Relaxed structures from a DFT study of interstitial Ti inside the layer in free-standing monolayer 2H-MoSe2

They can include metastable forms and reference structures, such as a clean host or a free molecule. Learned potentials proposed many of the starting structures, and made any amorphous part.

A slab (Mo36Se72Ti, charge +2), relaxed in r2SCAN+rVV10:
109
Lattice="19.822 0 0 -9.911 17.1663 0 0 0 19" pbc="T T F"
Se 4.774 10.376 7.718
Se 11.759 10.369 7.737
Se 8.27 16.467 7.679
Se 3.319 1.918 7.839
Se 6.615 1.91 7.838
Se 9.908 1.912 7.838
Se 13.208 1.915 7.838
Se 0.031 2.011 7.816
Se 16.504 1.962 7.847
Se -1.646 4.793 7.834
Se 1.658 4.785 7.833
Se 4.964 4.762 7.836
Se 8.265 4.765 7.843
Se 11.569 4.758 7.837
Se 14.88 4.77 7.831
Se -3.281 7.623 7.834
Se -0.003 7.628 7.833
Se 3.272 7.586 7.836
Se 6.606 7.622 7.847
Se 9.931 7.617 7.846
Se 13.266 7.579 7.838
Se -4.88 10.473 7.839
Se -1.643 10.483 7.828
Se 1.597 10.48 7.84
Se -6.539 13.331 7.832
Se 3.244 13.342 7.826
Se 6.532 13.343 7.846
Se 10.03 13.279 7.837
Se -3.279 13.357 7.834
Se -0.015 13.362 7.839
Se -4.948 16.22 7.848
Se -1.653 16.224 7.835
Se 1.636 16.228 7.839
Se 8.267 10.514 7.888
Se -8.262 16.232 7.855
Se 4.942 16.219 7.854
Mo 3.298 0.013 9.5
Mo 6.616 0.008 9.5
Mo 9.902 0.008 9.5
Mo 13.2 0.012 9.5
Mo 16.503 0.057 9.5
Mo 0.018 0.162 9.5
Mo -1.635 2.902 9.5
Mo 1.677 2.899 9.5
Mo 4.968 2.864 9.5
Mo 8.261 2.861 9.5
Mo 11.559 2.861 9.5
Mo 14.855 2.887 9.5
Mo -3.295 5.727 9.5
Mo 0.006 5.733 9.5
Mo 3.305 5.704 9.5
Mo 6.605 5.718 9.5
Mo 9.925 5.715 9.5
Mo 13.235 5.693 9.5
Mo 11.63 8.541 9.5
Mo -4.917 8.564 9.5
Mo -1.642 8.583 9.5
Mo 1.636 8.57 9.5
Mo 4.904 8.555 9.5
Mo 8.269 8.551 9.5
Mo 6.174 11.24 9.5
Mo 10.31 11.229 9.5
Mo -6.531 11.405 9.5
Mo -3.259 11.448 9.5
Mo -0.028 11.447 9.5
Mo 3.254 11.425 9.5
Mo 8.224 12.564 9.5
Mo -8.148 14.299 9.5
Mo -4.924 14.298 9.5
Mo -1.652 14.321 9.5
Mo 1.633 14.317 9.5
Mo 4.85 14.301 9.5
Ti 8.595 14.958 9.5
Se 8.267 10.513 11.112
Se -8.262 16.232 11.145
Se 4.942 16.219 11.146
Se 3.319 1.918 11.161
Se 6.615 1.91 11.162
Se 9.908 1.912 11.162
Se 13.208 1.915 11.162
Se 0.031 2.012 11.185
Se 16.504 1.962 11.153
Se -1.646 4.793 11.166
Se 1.658 4.785 11.168
Se 4.964 4.762 11.164
Se 8.265 4.765 11.157
Se 11.569 4.758 11.163
Se 14.88 4.771 11.169
Se -3.281 7.623 11.166
Se -0.003 7.628 11.167
Se 3.272 7.586 11.164
Se 6.606 7.622 11.153
Se 9.931 7.617 11.154
Se 13.266 7.579 11.162
Se -4.88 10.473 11.161
Se -1.643 10.483 11.172
Se 1.597 10.48 11.16
Se -6.539 13.331 11.168
Se 3.244 13.342 11.174
Se 6.532 13.342 11.154
Se 10.031 13.279 11.163
Se -3.279 13.357 11.166
Se -0.015 13.362 11.16
Se -4.948 16.22 11.152
Se -1.653 16.224 11.164
Se 1.636 16.228 11.161
Se 4.774 10.376 11.282
Se 11.759 10.369 11.263
Se 8.269 16.467 11.321

A slab (Mo36Se72Ti), relaxed in r2SCAN+rVV10:
109
Lattice="19.822 0 0 -9.911 17.1663 0 0 0 19" pbc="T T F"
Se 4.745 10.373 7.729
Se 11.776 10.372 7.729
Se 8.261 16.447 7.701
Se 3.317 1.924 7.842
Se 6.614 1.911 7.841
Se 9.907 1.911 7.841
Se 13.203 1.925 7.842
Se 0.022 1.975 7.837
Se 16.498 1.975 7.837
Se -1.651 4.785 7.837
Se 1.646 4.777 7.832
Se 4.955 4.764 7.84
Se 8.26 4.769 7.848
Se 11.565 4.764 7.84
Se 14.875 4.777 7.833
Se -3.285 7.62 7.835
Se -0.017 7.62 7.834
Se 3.255 7.583 7.84
Se 6.594 7.623 7.85
Se 13.266 7.583 7.84
Se -4.877 10.472 7.835
Se -1.651 10.481 7.832
Se 1.575 10.472 7.834
Se -3.285 13.355 7.837
Se -0.018 13.355 7.837
Se -4.942 16.218 7.847
Se -1.651 16.221 7.842
Se 1.641 16.218 7.847
Se -8.243 16.253 7.845
Se 4.942 16.254 7.844
Se 9.927 7.624 7.85
Se 8.26 10.495 7.868
Se -6.565 13.344 7.852
Se 3.263 13.343 7.852
Se 6.521 13.33 7.864
Se 9.999 13.331 7.865
Mo 3.318 0.022 9.501
Mo 6.615 0.008 9.501
Mo 9.905 0.008 9.501
Mo 13.202 0.022 9.5
Mo 0.033 0.096 9.501
Mo 16.488 0.095 9.5
Mo -1.651 2.897 9.501
Mo 1.668 2.898 9.501
Mo 4.967 2.867 9.501
Mo 8.26 2.862 9.501
Mo 11.553 2.867 9.501
Mo 14.853 2.898 9.501
Mo -3.299 5.727 9.501
Mo -0.002 5.727 9.501
Mo 3.288 5.7 9.501
Mo 6.598 5.72 9.501
Mo 9.923 5.72 9.501
Mo 13.232 5.699 9.501
Mo 4.886 8.546 9.501
Mo 8.26 8.546 9.501
Mo 11.635 8.546 9.501
Mo -4.915 8.567 9.501
Mo -1.651 8.578 9.501
Mo 1.613 8.567 9.5
Mo 6.171 11.23 9.5
Mo 10.348 11.228 9.5
Mo -6.519 11.388 9.501
Mo -3.267 11.445 9.501
Mo -0.035 11.445 9.5
Mo 3.217 11.388 9.5
Mo 8.259 12.479 9.499
Mo -4.922 14.301 9.501
Mo -1.651 14.312 9.501
Mo 1.62 14.301 9.5
Mo -8.182 14.364 9.501
Mo 4.88 14.365 9.499
Ti 8.263 14.862 9.499
Se 8.263 10.497 11.132
Se -6.565 13.344 11.149
Se 3.264 13.343 11.148
Se 6.523 13.332 11.134
Se 9.998 13.329 11.135
Se 3.317 1.924 11.159
Se 6.613 1.911 11.161
Se 9.907 1.911 11.161
Se 13.203 1.924 11.159
Se 0.022 1.975 11.164
Se 16.498 1.974 11.164
Se -1.651 4.785 11.165
Se 1.646 4.777 11.169
Se 4.955 4.765 11.162
Se 8.26 4.769 11.154
Se 11.565 4.764 11.162
Se 14.875 4.777 11.17
Se -3.285 7.62 11.167
Se -0.016 7.62 11.167
Se 3.255 7.584 11.161
Se 6.594 7.624 11.152
Se 9.927 7.624 11.152
Se 13.266 7.583 11.162
Se -4.877 10.472 11.167
Se -1.651 10.481 11.169
Se 1.575 10.472 11.166
Se -3.284 13.355 11.164
Se -0.017 13.355 11.164
Se -4.942 16.218 11.155
Se -1.651 16.221 11.159
Se 1.641 16.218 11.154
Se -8.243 16.253 11.156
Se 4.942 16.253 11.155
Se 4.745 10.373 11.272
Se 11.775 10.373 11.272
Se 8.26 16.445 11.299

A slab (Mo36Se72Ti), relaxed in r2SCAN+rVV10:
109
Lattice="19.822 0 0 -9.911 17.1663 0 0 0 19" pbc="T T F"
Se -1.65 4.986 7.723
Se -8.069 16.104 7.723
Se 4.769 16.104 7.723
Se 3.331 1.898 7.85
Se 6.621 1.91 7.839
Se 9.901 1.909 7.839
Se 13.191 1.898 7.85
Se 1.658 4.796 7.85
Se 4.961 4.771 7.847
Se 8.261 4.772 7.841
Se 11.561 4.771 7.847
Se 14.864 4.796 7.85
Se 3.313 7.639 7.839
Se 6.612 7.628 7.841
Se 9.909 7.628 7.841
Se 13.209 7.639 7.839
Se -3.318 7.693 7.838
Se 0.018 7.693 7.838
Se -4.946 10.495 7.833
Se -1.65 10.509 7.835
Se 1.646 10.495 7.833
Se 4.953 10.479 7.839
Se 8.261 10.486 7.847
Se 11.569 10.479 7.839
Se -6.559 13.306 7.838
Se -3.287 13.343 7.835
Se -0.014 13.343 7.835
Se 3.258 13.306 7.838
Se 6.587 13.334 7.85
Se 9.934 13.334 7.85
Se -4.891 16.195 7.838
Se -1.65 16.204 7.833
Se 1.591 16.195 7.839
Se 0.036 1.928 7.869
Se 16.485 1.927 7.869
Se 8.261 16.173 7.869
Mo 6.639 -0.001 9.5
Mo 9.882 -0.001 9.5
Ti 18.172 0.953 9.5
Mo 1.705 2.891 9.5
Mo 4.976 2.856 9.5
Mo 8.261 2.866 9.5
Mo 11.546 2.855 9.5
Mo 14.816 2.891 9.5
Mo -1.65 3.321 9.5
Mo 3.31 5.741 9.5
Mo 6.613 5.724 9.5
Mo 9.909 5.724 9.5
Mo 13.212 5.741 9.5
Mo -3.295 5.804 9.5
Mo -0.006 5.805 9.5
Mo -4.968 8.61 9.5
Mo -1.65 8.622 9.5
Mo 1.667 8.61 9.5
Mo 4.962 8.581 9.5
Mo 8.261 8.579 9.5
Mo 11.56 8.581 9.5
Mo -6.589 11.419 9.5
Mo -3.297 11.447 9.5
Mo -0.003 11.447 9.5
Mo 3.289 11.419 9.5
Mo 6.595 11.431 9.5
Mo 9.927 11.431 9.5
Mo 8.261 14.246 9.5
Mo -8.183 14.271 9.5
Mo -4.92 14.286 9.5
Mo -1.65 14.3 9.5
Mo 1.62 14.286 9.5
Mo 4.882 14.27 9.5
Mo -9.511 16.937 9.5
Mo 6.211 16.936 9.5
Mo -6.538 17.119 9.5
Mo 3.238 17.119 9.5
Se 0.036 1.928 11.132
Se 16.485 1.927 11.131
Se 8.261 16.173 11.132
Se 3.331 1.898 11.15
Se 6.621 1.91 11.161
Se 9.901 1.909 11.161
Se 13.191 1.898 11.15
Se 1.658 4.796 11.15
Se 4.961 4.771 11.153
Se 8.261 4.772 11.159
Se 11.561 4.771 11.153
Se 14.864 4.796 11.15
Se 3.313 7.639 11.161
Se 6.612 7.628 11.159
Se 9.909 7.628 11.159
Se 13.209 7.639 11.161
Se -3.318 7.693 11.162
Se 0.018 7.693 11.162
Se -4.946 10.495 11.167
Se -1.65 10.509 11.165
Se 1.646 10.495 11.167
Se 4.953 10.479 11.161
Se 8.261 10.486 11.153
Se 11.569 10.479 11.161
Se -6.559 13.306 11.161
Se -3.287 13.343 11.165
Se -0.014 13.343 11.165
Se 3.258 13.306 11.162
Se 6.587 13.334 11.15
Se 9.934 13.334 11.15
Se -4.891 16.195 11.162
Se -1.65 16.204 11.167
Se 1.59 16.195 11.162
Se -1.65 4.986 11.277
Se -8.069 16.104 11.277
Se 4.769 16.104 11.277

A slab (Mo36Se72Ti, charge +1, net moment 1 μB), relaxed in r2SCAN+rVV10:
109
Lattice="19.822 0 0 -9.911 17.1663 0 0 0 19" pbc="T T F"
Se 4.757 10.371 7.733
Se 11.764 10.371 7.732
Se 8.26 16.455 7.682
Se 3.319 1.921 7.839
Se 6.615 1.91 7.838
Se 9.907 1.909 7.839
Se 13.203 1.921 7.841
Se 0.026 1.974 7.837
Se 16.495 1.974 7.838
Se -1.651 4.784 7.837
Se 1.648 4.776 7.831
Se 4.957 4.761 7.839
Se 8.261 4.765 7.846
Se 11.564 4.76 7.84
Se 14.873 4.776 7.832
Se -3.287 7.621 7.835
Se -0.014 7.621 7.835
Se 3.259 7.582 7.84
Se 6.595 7.619 7.848
Se 9.926 7.619 7.848
Se 13.263 7.582 7.839
Se -4.883 10.475 7.836
Se -1.65 10.483 7.833
Se 1.582 10.475 7.837
Se -6.56 13.345 7.847
Se 3.26 13.345 7.849
Se 6.514 13.307 7.845
Se 10.006 13.308 7.845
Se -3.283 13.357 7.836
Se -0.017 13.357 7.837
Se -8.241 16.242 7.845
Se -4.94 16.22 7.844
Se -1.65 16.221 7.84
Se 1.64 16.22 7.846
Se 4.94 16.242 7.847
Se 8.261 10.503 7.888
Mo 3.317 0.018 9.499
Mo 6.617 0.008 9.5
Mo 9.905 0.008 9.501
Mo 13.204 0.018 9.501
Mo 0.029 0.085 9.499
Mo 16.492 0.084 9.5
Mo -1.65 2.893 9.5
Mo 1.672 2.896 9.5
Mo 4.968 2.863 9.5
Mo 8.261 2.86 9.501
Mo 11.553 2.863 9.501
Mo 14.849 2.896 9.501
Mo -3.3 5.726 9.501
Mo -0.001 5.726 9.5
Mo 3.291 5.698 9.501
Mo 6.6 5.717 9.501
Mo 9.922 5.717 9.501
Mo 13.23 5.698 9.501
Mo 4.893 8.544 9.501
Mo 8.26 8.544 9.501
Mo 11.628 8.545 9.501
Mo -4.921 8.568 9.501
Mo -1.65 8.58 9.501
Mo 1.62 8.568 9.501
Mo 6.189 11.233 9.501
Mo 10.331 11.233 9.5
Mo -6.53 11.402 9.5
Mo -3.269 11.447 9.5
Mo -0.032 11.447 9.501
Mo 3.229 11.402 9.501
Mo 8.26 12.535 9.5
Mo -8.184 14.345 9.499
Mo -4.923 14.304 9.5
Mo -1.65 14.314 9.501
Mo 1.622 14.304 9.501
Mo 4.884 14.345 9.501
Ti 8.262 14.93 9.5
Se 8.263 10.504 11.113
Se 3.318 1.92 11.16
Se 6.615 1.909 11.162
Se 9.906 1.91 11.163
Se 13.203 1.921 11.161
Se 0.026 1.973 11.162
Se 16.496 1.973 11.163
Se -1.65 4.783 11.164
Se 1.648 4.775 11.169
Se 4.957 4.76 11.162
Se 8.261 4.765 11.156
Se 11.564 4.76 11.162
Se 14.874 4.776 11.17
Se -3.287 7.621 11.167
Se -0.014 7.621 11.167
Se 3.258 7.582 11.162
Se 6.595 7.618 11.154
Se 9.926 7.619 11.154
Se 13.263 7.582 11.162
Se -4.883 10.475 11.164
Se -1.651 10.483 11.169
Se 1.582 10.475 11.165
Se -6.561 13.345 11.152
Se 3.26 13.345 11.153
Se 6.515 13.309 11.156
Se 10.006 13.308 11.154
Se -3.284 13.357 11.164
Se -0.017 13.357 11.165
Se -8.241 16.242 11.153
Se -4.941 16.22 11.155
Se -1.651 16.221 11.161
Se 1.64 16.22 11.156
Se 4.941 16.242 11.155
Se 4.757 10.371 11.269
Se 11.764 10.371 11.268
Se 8.261 16.455 11.318

A slab (Mo36Se72Ti, charge +1, net moment 1 μB), relaxed in r2SCAN+rVV10:
109
Lattice="19.822 0 0 -9.911 17.1663 0 0 0 19" pbc="T T F"
Se -1.65 4.987 7.713
Se -8.072 16.111 7.724
Se 4.771 16.111 7.724
Se 3.341 1.899 7.847
Se 6.624 1.911 7.837
Se 9.898 1.911 7.837
Se 13.18 1.899 7.847
Se 1.673 4.795 7.845
Se 4.969 4.775 7.844
Se 8.261 4.776 7.839
Se 11.552 4.775 7.845
Se 14.848 4.795 7.845
Se 3.319 7.642 7.837
Se 6.615 7.632 7.838
Se 9.906 7.632 7.838
Se 13.202 7.642 7.837
Se -3.325 7.684 7.842
Se 0.024 7.684 7.842
Se -4.949 10.494 7.832
Se -1.65 10.501 7.834
Se 1.648 10.494 7.832
Se 4.955 10.482 7.837
Se 8.261 10.49 7.843
Se 11.567 10.482 7.837
Se -6.561 13.308 7.838
Se -3.287 13.34 7.834
Se -0.014 13.34 7.834
Se 3.26 13.308 7.838
Se 6.587 13.336 7.848
Se 9.935 13.336 7.848
Se -4.89 16.195 7.837
Se -1.65 16.203 7.832
Se 1.589 16.195 7.837
Se 0.046 1.933 7.861
Se 16.475 1.933 7.861
Se 8.261 16.181 7.88
Mo 6.639 0 9.499
Mo 9.882 0 9.5
Ti 18.171 0.968 9.5
Mo 1.718 2.897 9.5
Mo 4.98 2.86 9.5
Mo 8.261 2.87 9.5
Mo 11.541 2.86 9.5
Mo 14.803 2.897 9.5
Mo -1.65 3.355 9.5
Mo 3.316 5.743 9.5
Mo 6.616 5.73 9.5
Mo 9.905 5.73 9.5
Mo 13.206 5.743 9.5
Mo -3.301 5.78 9.5
Mo 0 5.78 9.5
Mo -1.65 8.611 9.5
Mo 1.674 8.607 9.5
Mo 4.965 8.583 9.5
Mo 8.261 8.585 9.5
Mo 11.556 8.583 9.5
Mo 14.847 8.608 9.5
Mo -6.592 11.42 9.499
Mo -3.298 11.441 9.5
Mo -0.003 11.441 9.5
Mo 3.291 11.42 9.5
Mo 6.596 11.434 9.499
Mo 9.925 11.434 9.499
Mo 8.261 14.248 9.499
Mo -8.187 14.275 9.499
Mo -4.922 14.286 9.499
Mo -1.65 14.298 9.5
Mo 1.621 14.286 9.5
Mo 4.886 14.275 9.5
Mo -9.515 16.946 9.5
Mo 6.215 16.945 9.5
Mo -6.536 17.126 9.5
Mo 3.236 17.126 9.5
Se 0.046 1.933 11.139
Se 16.475 1.933 11.139
Se 8.261 16.181 11.119
Se 3.341 1.899 11.152
Se 6.624 1.911 11.162
Se 9.898 1.911 11.162
Se 13.18 1.899 11.152
Se 1.674 4.794 11.155
Se 4.969 4.775 11.155
Se 8.261 4.776 11.16
Se 11.552 4.775 11.155
Se 14.848 4.795 11.155
Se 3.319 7.642 11.163
Se 6.615 7.633 11.161
Se 9.906 7.633 11.161
Se 13.202 7.642 11.163
Se -3.325 7.685 11.158
Se 0.024 7.685 11.158
Se -4.949 10.494 11.167
Se -1.65 10.501 11.165
Se 1.648 10.494 11.167
Se 4.955 10.482 11.162
Se 8.261 10.49 11.155
Se 11.567 10.482 11.162
Se -6.561 13.308 11.161
Se -3.287 13.34 11.165
Se -0.014 13.34 11.165
Se 3.26 13.308 11.162
Se 6.587 13.336 11.151
Se 9.935 13.336 11.151
Se -4.89 16.195 11.162
Se -1.65 16.203 11.167
Se 1.589 16.195 11.162
Se -1.65 4.987 11.287
Se -8.072 16.111 11.275
Se 4.771 16.111 11.275

A slab (Mo36Se72Ti), relaxed in HSE06:
109
Lattice="19.6876 0 0 -9.8438 17.05 0 0 0 19" pbc="T T F"
Se 4.702 10.301 7.729
Se 11.705 10.301 7.73
Se 8.203 16.346 7.705
Se 3.295 1.917 7.846
Se 6.568 1.902 7.843
Se 9.838 1.902 7.843
Se 13.112 1.918 7.845
Se 0.022 1.965 7.843
Se 16.385 1.966 7.843
Se 1.632 4.746 7.835
Se 4.92 4.734 7.841
Se 8.204 4.739 7.848
Se 11.487 4.734 7.841
Se 14.775 4.746 7.835
Se -1.64 4.752 7.842
Se 3.228 7.531 7.839
Se 13.18 7.531 7.839
Se -3.262 7.568 7.836
Se -0.019 7.568 7.836
Se 6.547 7.573 7.848
Se 9.86 7.574 7.848
Se -4.839 10.401 7.834
Se -1.64 10.411 7.833
Se 1.558 10.401 7.833
Se -3.261 13.267 7.838
Se -0.02 13.267 7.838
Se -4.907 16.113 7.85
Se -1.64 16.115 7.845
Se 1.627 16.113 7.849
Se -8.184 16.152 7.849
Se 4.904 16.153 7.848
Se 8.205 10.432 7.866
Se 6.469 13.242 7.868
Se 9.938 13.242 7.869
Se -6.517 13.258 7.853
Se 3.236 13.257 7.852
Mo 3.297 0.028 9.497
Mo 6.571 0.013 9.497
Mo 9.836 0.013 9.497
Mo 13.11 0.028 9.497
Mo 0.037 0.1 9.5
Mo 16.37 0.1 9.499
Mo 8.203 2.847 9.496
Mo -1.64 2.879 9.5
Mo 1.656 2.883 9.498
Mo 4.934 2.852 9.497
Mo 11.473 2.852 9.496
Mo 14.751 2.883 9.498
Mo -3.277 5.69 9.497
Mo -0.004 5.69 9.498
Mo 3.264 5.663 9.495
Mo 6.552 5.686 9.493
Mo 9.855 5.686 9.493
Mo 13.144 5.663 9.495
Mo -4.88 8.51 9.494
Mo -1.64 8.521 9.496
Mo 1.599 8.51 9.494
Mo 4.848 8.487 9.491
Mo 8.203 8.489 9.489
Mo 11.559 8.487 9.491
Mo 6.127 11.156 9.488
Mo 10.28 11.155 9.489
Mo -6.469 11.312 9.492
Mo 3.188 11.312 9.491
Mo -3.243 11.369 9.495
Mo -0.037 11.369 9.495
Mo 8.203 12.401 9.488
Mo -4.886 14.207 9.495
Mo -1.64 14.218 9.496
Mo 1.605 14.207 9.495
Mo -8.12 14.276 9.494
Mo 4.839 14.276 9.493
Ti 8.202 14.775 9.499
Se 3.296 1.917 11.149
Se 6.569 1.903 11.15
Se 9.838 1.902 11.15
Se 13.111 1.917 11.149
Se 4.922 4.737 11.149
Se 8.204 4.742 11.14
Se 11.485 4.737 11.149
Se 3.23 7.534 11.148
Se 13.177 7.534 11.148
Se 6.548 7.576 11.134
Se 9.859 7.577 11.134
Se 8.204 10.433 11.11
Se 6.47 13.239 11.113
Se 9.936 13.237 11.115
Se -6.519 13.255 11.134
Se 3.238 13.255 11.133
Se -8.183 16.148 11.145
Se -4.907 16.111 11.143
Se -1.64 16.114 11.149
Se 1.627 16.111 11.143
Se 4.903 16.147 11.145
Se 0.023 1.966 11.157
Se 16.384 1.966 11.156
Se 1.634 4.748 11.159
Se 14.773 4.748 11.159
Se -1.64 4.755 11.156
Se -3.263 7.571 11.156
Se -0.017 7.571 11.156
Se -4.842 10.402 11.154
Se -1.64 10.412 11.157
Se 1.561 10.402 11.153
Se -3.261 13.266 11.152
Se -0.019 13.266 11.152
Se 4.705 10.303 11.251
Se 11.702 10.302 11.251
Se 8.203 16.343 11.295

A slab (Mo36Se72Ti), relaxed in HSE06:
109
Lattice="19.6876 0 0 -9.8438 17.05 0 0 0 19" pbc="T T F"
Se -1.64 4.962 7.734
Se -8.008 15.99 7.734
Se 4.727 15.99 7.734
Se 6.576 1.896 7.846
Se 9.831 1.896 7.846
Se 8.203 4.74 7.847
Se -3.298 7.644 7.845
Se 0.017 7.644 7.845
Se 3.29 7.589 7.846
Se 6.566 7.576 7.847
Se 9.84 7.576 7.847
Se 13.117 7.589 7.846
Se -4.913 10.424 7.839
Se -1.64 10.438 7.841
Se 1.633 10.424 7.839
Se 4.917 10.407 7.846
Se 11.49 10.407 7.846
Se -6.513 13.213 7.844
Se 3.232 13.213 7.844
Se -3.265 13.252 7.841
Se -0.016 13.252 7.841
Se -4.855 16.084 7.844
Se -1.64 16.093 7.839
Se 1.575 16.084 7.844
Se 0.037 1.916 7.881
Se 3.31 1.885 7.857
Se 13.096 1.885 7.857
Se 16.37 1.916 7.88
Se 4.927 4.739 7.854
Se 11.48 4.739 7.854
Se 1.647 4.766 7.857
Se 14.759 4.766 7.857
Se 8.203 10.413 7.854
Se 6.54 13.24 7.857
Se 9.866 13.24 7.857
Se 8.204 16.06 7.88
Ti 18.047 0.947 9.5
Mo 4.942 2.835 9.5
Mo 8.203 2.847 9.5
Mo 11.464 2.835 9.5
Mo 1.699 2.875 9.5
Mo 14.708 2.875 9.5
Mo -1.641 3.302 9.501
Mo 3.286 5.704 9.5
Mo 6.567 5.686 9.5
Mo 9.84 5.686 9.5
Mo 13.12 5.704 9.5
Mo -3.279 5.771 9.5
Mo -0.002 5.771 9.5
Mo 4.927 8.522 9.5
Mo 8.203 8.52 9.5
Mo 11.48 8.522 9.5
Mo -4.936 8.554 9.5
Mo -1.64 8.565 9.5
Mo 1.655 8.554 9.5
Mo -6.544 11.34 9.5
Mo 3.263 11.34 9.5
Mo -3.276 11.37 9.5
Mo -0.005 11.37 9.5
Mo 6.547 11.352 9.5
Mo 9.86 11.352 9.5
Mo 8.203 14.141 9.5
Mo -8.126 14.167 9.5
Mo -4.887 14.188 9.499
Mo -1.64 14.202 9.499
Mo 1.606 14.188 9.5
Mo 4.845 14.167 9.5
Mo -9.445 16.82 9.5
Mo 6.164 16.82 9.5
Mo -6.488 17.004 9.5
Mo -3.249 17.048 9.499
Mo -0.032 17.048 9.5
Mo 3.207 17.004 9.5
Se 0.037 1.916 11.12
Se 3.311 1.885 11.143
Se 13.096 1.885 11.143
Se 16.37 1.916 11.12
Se 4.927 4.739 11.146
Se 11.479 4.739 11.146
Se 1.648 4.766 11.143
Se 14.759 4.766 11.143
Se 8.203 10.413 11.146
Se 6.54 13.24 11.143
Se 9.866 13.24 11.143
Se 8.204 16.06 11.12
Se 6.576 1.896 11.154
Se 9.83 1.896 11.154
Se 8.203 4.74 11.152
Se -3.298 7.645 11.155
Se 0.017 7.645 11.155
Se 3.29 7.589 11.154
Se 6.566 7.576 11.152
Se 9.84 7.576 11.152
Se 13.117 7.589 11.154
Se -4.914 10.424 11.16
Se -1.64 10.438 11.158
Se 1.633 10.424 11.16
Se 4.917 10.407 11.154
Se 11.49 10.407 11.154
Se -6.513 13.213 11.155
Se 3.232 13.213 11.155
Se -3.265 13.252 11.158
Se -0.016 13.252 11.158
Se -4.855 16.084 11.155
Se -1.64 16.093 11.16
Se 1.574 16.084 11.155
Se -1.64 4.962 11.266
Se -8.007 15.99 11.266
Se 4.727 15.99 11.266

A slab (Mo36Se72Ti, charge -1, net moment 1 μB), relaxed in r2SCAN+rVV10:
109
Lattice="19.822 0 0 -9.911 17.1663 0 0 0 19" pbc="T T F"
Se -1.666 5.005 7.721
Se -8.061 16.08 7.721
Se 4.782 16.112 7.722
Se 6.617 1.902 7.841
Se 9.901 1.907 7.839
Se 8.25 4.767 7.843
Se 11.555 4.768 7.848
Se 14.857 4.801 7.846
Se 3.305 7.64 7.841
Se 6.602 7.621 7.843
Se 9.902 7.623 7.842
Se 13.204 7.638 7.841
Se -3.321 7.705 7.84
Se 0.011 7.714 7.833
Se -4.945 10.496 7.834
Se -1.647 10.519 7.833
Se 1.649 10.504 7.834
Se 4.951 10.481 7.839
Se 8.255 10.482 7.849
Se 11.566 10.476 7.841
Se -6.55 13.298 7.84
Se -3.276 13.34 7.833
Se -0.006 13.347 7.834
Se 3.266 13.313 7.839
Se 9.935 13.326 7.847
Se -4.876 16.179 7.833
Se -1.641 16.202 7.834
Se 1.6 16.198 7.839
Se 0.029 1.923 7.861
Se 3.325 1.869 7.857
Se 13.196 1.901 7.851
Se 16.494 1.933 7.875
Se 1.63 4.804 7.857
Se 4.941 4.759 7.851
Se 6.593 13.337 7.851
Se 8.27 16.178 7.875
Ti 18.197 0.969 9.499
Mo 4.97 2.84 9.5
Mo 1.712 2.895 9.5
Mo 8.26 2.86 9.5
Mo 11.543 2.853 9.5
Mo 14.819 2.901 9.5
Mo -1.666 3.345 9.5
Mo 3.294 5.744 9.5
Mo 6.599 5.717 9.5
Mo 9.901 5.72 9.5
Mo 13.206 5.74 9.5
Mo -3.31 5.814 9.5
Mo -0.047 5.84 9.5
Mo -4.972 8.614 9.5
Mo -1.648 8.641 9.5
Mo 1.662 8.622 9.5
Mo 4.956 8.584 9.5
Mo 8.253 8.574 9.5
Mo 11.554 8.578 9.5
Mo -6.588 11.413 9.5
Mo -3.293 11.45 9.5
Mo 3.292 11.426 9.5
Mo 6.591 11.43 9.5
Mo 9.923 11.427 9.5
Mo 0 11.455 9.5
Mo 8.271 14.243 9.5
Mo -8.182 14.253 9.5
Mo -4.903 14.279 9.5
Mo -1.642 14.299 9.5
Mo 1.627 14.29 9.5
Mo 4.888 14.28 9.5
Mo -9.498 16.911 9.5
Mo 6.225 16.945 9.5
Mo -6.528 17.066 9.5
Mo 3.248 17.12 9.5
Mo -3.265 17.155 9.5
Mo -0.021 17.164 9.5
Se 0.029 1.923 11.139
Se 3.324 1.869 11.143
Se 13.196 1.901 11.149
Se 16.494 1.933 11.125
Se 1.629 4.804 11.143
Se 4.941 4.759 11.149
Se 6.593 13.337 11.149
Se 8.27 16.178 11.125
Se 6.617 1.902 11.159
Se 9.902 1.907 11.162
Se 8.25 4.767 11.157
Se 11.555 4.768 11.152
Se 14.857 4.801 11.154
Se 3.305 7.64 11.159
Se 6.602 7.621 11.157
Se 9.902 7.623 11.158
Se 13.204 7.638 11.16
Se -3.321 7.705 11.16
Se 0.011 7.714 11.167
Se -4.945 10.496 11.166
Se -1.647 10.519 11.168
Se 1.649 10.504 11.167
Se 4.951 10.481 11.162
Se 8.255 10.482 11.152
Se 11.566 10.476 11.16
Se -6.55 13.298 11.16
Se -3.276 13.34 11.168
Se -0.006 13.347 11.167
Se 3.266 13.313 11.161
Se 9.935 13.326 11.154
Se -4.876 16.179 11.167
Se -1.641 16.202 11.167
Se 1.601 16.198 11.161
Se -1.666 5.005 11.279
Se -8.061 16.081 11.279
Se 4.782 16.112 11.278
